Relaxed structures: Ge/GaAs0.75P0.125Sb0.125 on Ge(110)

Each layer is strained to the substrate's lattice, and an alloy is one quasirandom cell.

A superlattice of the two layers (As24Ga32Ge64P4Sb4), relaxed in r2SCAN:
128
Lattice="7.9903 0 0 0 11.3 0 0 0 32.1045" pbc="T T T"
Ge 1.978 4.309 0.935
Ge 3.99 5.715 0.945
Ge 6.01 4.309 1.001
Ge 0.003 5.725 1.042
Ge 1.995 9.867 1.006
Ge 5.997 9.871 0.954
Ge 0.014 11.297 1.01
Ge 3.986 11.242 1.148
Ge 3.998 1.499 3.023
Ge 7.985 1.499 2.96
Ge 1.999 2.914 2.959
Ge 5.989 2.925 3.013
Ge 3.999 7.144 2.96
Ge 7.985 7.147 3.026
Ge 1.99 8.538 3.036
Ge 5.999 8.558 3.01
Ge -0.001 0.088 4.975
Ge 3.992 0.091 5.02
Ge 1.997 4.302 4.984
Ge 5.989 4.303 5.023
Ge 3.995 5.719 4.964
Ge 7.987 5.709 5.001
Ge 1.998 9.973 5.012
Ge 5.988 9.975 5.003
Ge 3.991 1.492 7.015
Ge 7.989 1.491 6.986
Ge 1.996 2.906 7
Ge 5.989 2.9 7.018
Ge 3.991 7.14 6.97
Ge 7.989 7.139 6.989
Ge 1.994 8.556 7.004
Ge 5.991 8.555 6.998
Ge 3.991 0.074 9
Ge 7.989 0.077 8.986
Ge 1.994 4.32 9.003
Ge 5.991 4.319 9.005
Ge 3.993 5.733 8.981
Ge 7.987 5.733 8.991
Ge 1.995 9.962 9.005
Ge 5.99 9.963 9.005
Ge 3.991 1.489 10.989
Ge 7.989 1.488 10.988
Ge 1.995 2.906 11.01
Ge 5.99 2.901 10.998
Ge 3.992 7.14 10.988
Ge 7.989 7.14 10.989
Ge 1.994 8.552 11.004
Ge 5.991 8.552 11.01
Ge 0 0.084 12.994
Ge 3.991 0.083 12.983
Ge 1.996 4.324 13.017
Ge 5.991 4.326 12.985
Ge 3.995 5.738 12.996
Ge 7.987 5.737 12.988
Ge 1.996 9.967 13.002
Ge 5.991 9.971 13.011
Ge 5.991 2.856 14.935
Ge 4 1.443 15.002
Ge 7.983 1.441 15.026
Ge 1.997 2.845 14.983
Ge 3.999 7.083 15.04
Ge 7.983 7.081 15.025
Ge 1.995 8.483 14.955
Ge 5.992 8.503 14.981
Ga 3.986 11.278 16.931
As 1.998 4.188 17.047
As 5.991 4.177 16.991
Ga 0.001 5.611 16.967
Ga 3.993 5.62 16.999
As 5.99 9.849 17.039
As 1.999 9.854 16.981
Ga 0.007 11.278 16.974
Ga 5.99 2.653 18.909
As 0.031 1.31 19.035
As 3.962 1.309 18.974
As 0.029 6.997 18.978
As 3.968 6.992 19.038
Ga 1.995 8.417 18.96
Ga 5.998 8.364 19.01
Ga 1.999 2.791 19.083
Ga 3.998 11.14 20.913
P 1.988 4.219 21.02
Sb 6.001 4.202 20.979
Ga 0.129 5.657 21.002
As 1.99 9.765 21.001
As 6.004 9.764 21.009
Ga 0.002 11.206 21.042
Ga 3.869 5.66 21.096
As 0.042 1.322 23.048
Sb 3.982 1.325 23.021
Ga 1.922 2.875 22.979
As 0.02 7.002 23.042
Ga 2.044 8.381 23.041
Ga 5.945 8.355 23.025
Ga 6.1 2.758 23.102
P 3.973 6.999 23.059
As 1.991 4.195 25.039
As 6.002 4.195 25.045
Ga 3.989 5.613 25.006
As 1.991 9.771 25.044
As 6.003 9.775 25.044
Ga 0.026 11.206 25.047
Ga 0.007 5.601 25.058
Ga 3.977 11.144 25.125
Ga 5.989 2.685 26.964
Ga 1.99 8.396 27.034
Ga 6.002 8.371 27.05
As 0.025 1.323 27.05
As 3.97 1.321 27.053
Ga 2 2.802 27.076
As 0.02 6.997 27.055
As 3.977 6.989 27.054
P 1.989 4.2 29.027
As 6 9.768 29.042
Ga 3.997 11.146 28.993
Sb 5.996 4.173 29.074
Ga 0.123 5.625 29.06
Ga 3.869 5.639 29.113
As 1.992 9.768 29.051
Ga 0.001 11.202 29.064
Ga 1.91 2.935 31.035
As 0.04 1.348 31.062
Sb 3.974 1.366 31.091
As 0.024 7.048 31.07
P 3.966 7.029 31.061
Ga 2.05 8.449 31.132
Ga 5.937 8.403 31.088
Ga 6.103 2.789 31.24
